Relaxed structures from a DFT study of CHCHCCHCHC adsorbed on Ni(111)

They can include metastable forms and reference structures, such as a clean host or a free molecule. Learned potentials proposed many of the starting structures, and made any amorphous part.

A slab (C6H4Ni64, net moment 36.6 μB), relaxed in rev-vdW-DF2 with the first 32 atoms held:
74
Lattice="9.8909 0 0 -4.9455 8.5658 0 0 0 22.5" pbc="T T F"
Ni 0 0 6
Ni 2.473 0 6
Ni 4.946 0 6
Ni 7.418 0 6
Ni -1.236 2.141 6
Ni 1.236 2.141 6
Ni 3.709 2.141 6
Ni 6.182 2.141 6
Ni -2.473 4.283 6
Ni 0 4.283 6
Ni 2.473 4.283 6
Ni 4.946 4.283 6
Ni -3.709 6.424 6
Ni -1.236 6.424 6
Ni 1.236 6.424 6
Ni 3.709 6.424 6
Ni 0 1.428 8.019
Ni 2.473 1.428 8.019
Ni 4.946 1.428 8.019
Ni 7.418 1.428 8.019
Ni -1.236 3.569 8.019
Ni 1.236 3.569 8.019
Ni 3.709 3.569 8.019
Ni 6.182 3.569 8.019
Ni -2.473 5.71 8.019
Ni 0 5.71 8.019
Ni 2.473 5.71 8.019
Ni 4.946 5.71 8.019
Ni -3.709 7.852 8.019
Ni -1.236 7.852 8.019
Ni 1.236 7.852 8.019
Ni 3.709 7.852 8.019
Ni 3.707 0.704 10.009
Ni 6.207 0.723 9.982
Ni 8.665 0.709 10.017
Ni 4.931 2.838 10.049
Ni 0.01 2.862 10.036
Ni 7.423 2.855 10.017
Ni 3.695 4.984 10.041
Ni 6.17 4.986 10.024
Ni -2.473 7.124 10.04
Ni -0.009 7.12 10.022
Ni 2.455 7.125 10.042
Ni 4.937 7.135 10.024
Ni 1.248 0.721 10.06
Ni 2.486 2.842 10.068
Ni -1.234 4.993 10.051
Ni 1.239 4.993 10.059
Ni 5.065 0.017 11.952
Ni 6.219 2.144 12.015
Ni 8.635 2.103 12.013
Ni 4.919 4.256 12.035
Ni 7.349 4.252 12.012
Ni 3.688 6.41 12.026
Ni 6.115 6.388 12.012
Ni 2.519 8.563 12.021
Ni 4.932 8.553 12.026
Ni 1.213 2.154 12.085
Ni -0.094 4.233 12.099
Ni 2.496 4.269 12.113
Ni -1.316 6.382 12.12
Ni 1.225 6.494 12.115
Ni -2.522 8.513 12.085
Ni 3.744 2.076 12.194
C 3.843 0.513 13.192
C 1.309 3.828 13.511
C 0.069 6.066 13.578
H 1.492 2.933 14.141
C 0.355 4.729 14.068
C -1.544 8.091 14.104
C -1.048 6.742 14.203
H -2.309 8.359 14.847
H -1.588 6.14 14.949
H -0.208 4.39 14.954

A slab (C6H4Ni64, net moment 36.2 μB), relaxed in rev-vdW-DF2 with the first 32 atoms held:
74
Lattice="9.8909 0 0 -4.9455 8.5658 0 0 0 22.5" pbc="T T F"
Ni 0 0 6
Ni 2.473 0 6
Ni 4.946 0 6
Ni 7.418 0 6
Ni -1.236 2.141 6
Ni 1.236 2.141 6
Ni 3.709 2.141 6
Ni 6.182 2.141 6
Ni -2.473 4.283 6
Ni 0 4.283 6
Ni 2.473 4.283 6
Ni 4.946 4.283 6
Ni -3.709 6.424 6
Ni -1.236 6.424 6
Ni 1.236 6.424 6
Ni 3.709 6.424 6
Ni 0 1.428 8.019
Ni 2.473 1.428 8.019
Ni 4.946 1.428 8.019
Ni 7.418 1.428 8.019
Ni -1.236 3.569 8.019
Ni 1.236 3.569 8.019
Ni 3.709 3.569 8.019
Ni 6.182 3.569 8.019
Ni -2.473 5.71 8.019
Ni 0 5.71 8.019
Ni 2.473 5.71 8.019
Ni 4.946 5.71 8.019
Ni -3.709 7.852 8.019
Ni -1.236 7.852 8.019
Ni 1.236 7.852 8.019
Ni 3.709 7.852 8.019
Ni 1.259 0.722 10.037
Ni 8.682 0.717 10.038
Ni 7.417 2.846 10.028
Ni 0.008 2.864 10.03
Ni 2.48 2.868 10.046
Ni 4.95 2.856 10.031
Ni -1.231 4.979 10.022
Ni 1.239 4.999 10.016
Ni 6.185 5.006 10.045
Ni -2.473 7.14 10.023
Ni -0.004 7.145 10.018
Ni 4.961 7.143 10.024
Ni 2.498 7.154 9.992
Ni 3.723 0.708 10.079
Ni 6.166 0.696 10.068
Ni 3.698 4.987 10.051
Ni 7.47 0.052 12.014
Ni 6.174 2.138 12.042
Ni -1.234 2.151 12.029
Ni 1.233 2.167 12.013
Ni 3.726 2.197 12.038
Ni 4.938 4.283 12.039
Ni 7.397 4.254 12.019
Ni -1.272 6.344 11.981
Ni 3.745 6.431 11.993
Ni 1.327 6.53 11.961
Ni 0.023 0.012 12.08
Ni 2.499 0.091 12.095
Ni -0.032 4.279 12.127
Ni 6.158 6.407 12.115
Ni 2.437 4.311 12.204
Ni 0.016 8.534 12.245
C 1.104 5.179 13.233
C -1.143 7.338 13.539
C -3.611 7.736 13.479
C 1.156 6.364 14.035
C -2.325 7.981 14.054
H -4.459 8.1 14.102
C 0.139 7.379 14.178
H 2.05 6.503 14.657
H 2.704 0.047 14.952
H 0.3 8.102 14.992

A slab (C6H4Ni64, net moment 36.7 μB), relaxed in rev-vdW-DF2 with the first 32 atoms held:
74
Lattice="9.8909 0 0 -4.9455 8.5658 0 0 0 22.5" pbc="T T F"
Ni 0 0 6
Ni 2.473 0 6
Ni 4.946 0 6
Ni 7.418 0 6
Ni -1.236 2.141 6
Ni 1.236 2.141 6
Ni 3.709 2.141 6
Ni 6.182 2.141 6
Ni -2.473 4.283 6
Ni 0 4.283 6
Ni 2.473 4.283 6
Ni 4.946 4.283 6
Ni -3.709 6.424 6
Ni -1.236 6.424 6
Ni 1.236 6.424 6
Ni 3.709 6.424 6
Ni 0 1.428 8.019
Ni 2.473 1.428 8.019
Ni 4.946 1.428 8.019
Ni 7.418 1.428 8.019
Ni -1.236 3.569 8.019
Ni 1.236 3.569 8.019
Ni 3.709 3.569 8.019
Ni 6.182 3.569 8.019
Ni -2.473 5.71 8.019
Ni 0 5.71 8.019
Ni 2.473 5.71 8.019
Ni 4.946 5.71 8.019
Ni -3.709 7.852 8.019
Ni -1.236 7.852 8.019
Ni 1.236 7.852 8.019
Ni 3.709 7.852 8.019
Ni 1.24 0.714 10.023
Ni 3.71 0.72 10.024
Ni 6.187 0.708 10.023
Ni 8.656 0.708 10.022
Ni 0.008 2.854 10.02
Ni 4.949 2.86 10.03
Ni 7.423 2.854 10.021
Ni -1.234 5.005 10.016
Ni 1.248 4.993 10.038
Ni 6.188 5.002 10.019
Ni -2.473 7.139 10.032
Ni 0.012 7.139 10.022
Ni 2.479 2.877 10.053
Ni 3.714 4.999 10.067
Ni 2.494 7.125 10.06
Ni 4.934 7.128 10.057
Ni 0.007 0.04 12.021
Ni 2.478 0.021 12.016
Ni 4.945 0.042 12.019
Ni 7.413 0.025 12.021
Ni 1.246 2.145 12.02
Ni 6.194 2.129 12.024
Ni 8.661 2.128 12.018
Ni 3.718 2.151 12.026
Ni 7.439 4.24 12.009
Ni -3.68 6.449 12.049
Ni -0.023 4.24 12.053
Ni 5.015 4.249 12.068
Ni 1.221 6.439 12.086
Ni -1.254 6.454 12.08
Ni 2.496 4.274 12.162
Ni 3.693 6.48 12.223
C -0.076 5.683 13.217
C 5.143 5.561 13.437
C 2.695 5.248 13.814
H 6.077 5.899 13.964
C 3.976 5.709 14.223
C 0.321 5.43 14.547
C 1.666 5.268 14.814
H 4.056 6.238 15.186
H -0.419 5.412 15.354
H 1.987 5.16 15.857

A slab (C6H4Ni64, net moment 36.9 μB), relaxed in rev-vdW-DF2 with the first 32 atoms held:
74
Lattice="9.8909 0 0 -4.9455 8.5658 0 0 0 22.5" pbc="T T F"
Ni 0 0 6
Ni 2.473 0 6
Ni 4.946 0 6
Ni 7.418 0 6
Ni -1.236 2.141 6
Ni 1.236 2.141 6
Ni 3.709 2.141 6
Ni 6.182 2.141 6
Ni -2.473 4.283 6
Ni 0 4.283 6
Ni 2.473 4.283 6
Ni 4.946 4.283 6
Ni -3.709 6.424 6
Ni -1.236 6.424 6
Ni 1.236 6.424 6
Ni 3.709 6.424 6
Ni 0 1.428 8.019
Ni 2.473 1.428 8.019
Ni 4.946 1.428 8.019
Ni 7.418 1.428 8.019
Ni -1.236 3.569 8.019
Ni 1.236 3.569 8.019
Ni 3.709 3.569 8.019
Ni 6.182 3.569 8.019
Ni -2.473 5.71 8.019
Ni 0 5.71 8.019
Ni 2.473 5.71 8.019
Ni 4.946 5.71 8.019
Ni -3.709 7.852 8.019
Ni -1.236 7.852 8.019
Ni 1.236 7.852 8.019
Ni 3.709 7.852 8.019
Ni 3.714 0.716 10.037
Ni 6.187 0.71 10.02
Ni 8.665 0.71 10.021
Ni 7.421 2.851 10.024
Ni -1.231 4.987 10.03
Ni 1.236 4.989 10.019
Ni 3.711 4.985 10.029
Ni 6.183 4.987 10.024
Ni -2.473 7.141 10.022
Ni 0 7.126 10.015
Ni 2.479 7.132 10.022
Ni 4.954 7.137 10.023
Ni 1.244 0.73 10.062
Ni 0.02 2.842 10.057
Ni 2.475 2.848 10.068
Ni 4.932 2.838 10.053
Ni 6.186 2.132 12.021
Ni 8.626 2.113 12.02
Ni -0.022 4.278 12.048
Ni 4.945 4.27 12.025
Ni 7.409 4.264 12.017
Ni 1.275 6.446 12.01
Ni 3.725 6.424 12.021
Ni 6.156 6.392 12.02
Ni 4.937 8.535 12.02
Ni 2.493 8.561 12.019
Ni 2.478 4.343 12.069
Ni -1.242 6.374 12.077
Ni -2.459 8.529 12.088
Ni 0.059 8.553 12.05
Ni 1.206 2.082 12.22
Ni 3.72 2.147 12.161
C -1.152 7.772 13.217
C 1.288 3.786 13.439
C 2.779 1.817 13.814
H 0.534 4.427 13.968
C 1.741 2.697 14.223
C -1.132 8.238 14.548
C 3.277 0.916 14.814
H 1.242 2.502 15.186
H -0.747 7.606 15.355
H 3.208 1.248 15.857

A slab (C6H4Ni64, net moment 36.9 μB), relaxed in rev-vdW-DF2 with the first 32 atoms held:
74
Lattice="9.8909 0 0 -4.9455 8.5658 0 0 0 22.5" pbc="T T F"
Ni 0 0 6
Ni 2.473 0 6
Ni 4.946 0 6
Ni 7.418 0 6
Ni -1.236 2.141 6
Ni 1.236 2.141 6
Ni 3.709 2.141 6
Ni 6.182 2.141 6
Ni -2.473 4.283 6
Ni 0 4.283 6
Ni 2.473 4.283 6
Ni 4.946 4.283 6
Ni -3.709 6.424 6
Ni -1.236 6.424 6
Ni 1.236 6.424 6
Ni 3.709 6.424 6
Ni 0 1.428 8.019
Ni 2.473 1.428 8.019
Ni 4.946 1.428 8.019
Ni 7.418 1.428 8.019
Ni -1.236 3.569 8.019
Ni 1.236 3.569 8.019
Ni 3.709 3.569 8.019
Ni 6.182 3.569 8.019
Ni -2.473 5.71 8.019
Ni 0 5.71 8.019
Ni 2.473 5.71 8.019
Ni 4.946 5.71 8.019
Ni -3.709 7.852 8.019
Ni -1.236 7.852 8.019
Ni 1.236 7.852 8.019
Ni 3.709 7.852 8.019
Ni 1.234 0.716 10.05
Ni 3.709 0.713 10.027
Ni 6.189 0.709 10.029
Ni 8.665 0.72 10.042
Ni 2.461 2.845 10.049
Ni 4.947 2.851 10.026
Ni -1.226 4.995 10.029
Ni 1.241 4.991 10
Ni 3.717 4.996 10.012
Ni 6.194 4.99 10.024
Ni -2.47 7.141 10.024
Ni 0.007 7.135 10.027
Ni 2.478 7.138 10.03
Ni 4.951 7.137 10.016
Ni 0.001 2.842 10.064
Ni 7.445 2.844 10.069
Ni 2.483 0.002 12.028
Ni 4.943 0.007 12.024
Ni 3.72 2.129 12.027
Ni 6.163 2.153 12.027
Ni -2.48 4.304 12.028
Ni 2.539 4.276 12.037
Ni 4.971 4.273 12.02
Ni -3.689 6.412 12.022
Ni -1.252 6.448 12.018
Ni 3.757 6.396 11.999
Ni 7.408 0.011 12.054
Ni -0.003 4.299 12.074
Ni 1.24 6.465 12.072
Ni 4.965 8.5 12.076
Ni 1.244 2.121 12.157
Ni -1.258 2.188 12.246
C 1.31 5.045 13.193
C 8.711 0.432 13.468
C 0.296 2.421 13.814
H 3.044 8.341 14.016
C -0.729 1.533 14.237
C 1.326 4.582 14.526
C 0.794 3.337 14.801
H 8.672 1.729 15.205
H 1.715 5.216 15.329
H 0.734 3.014 15.847
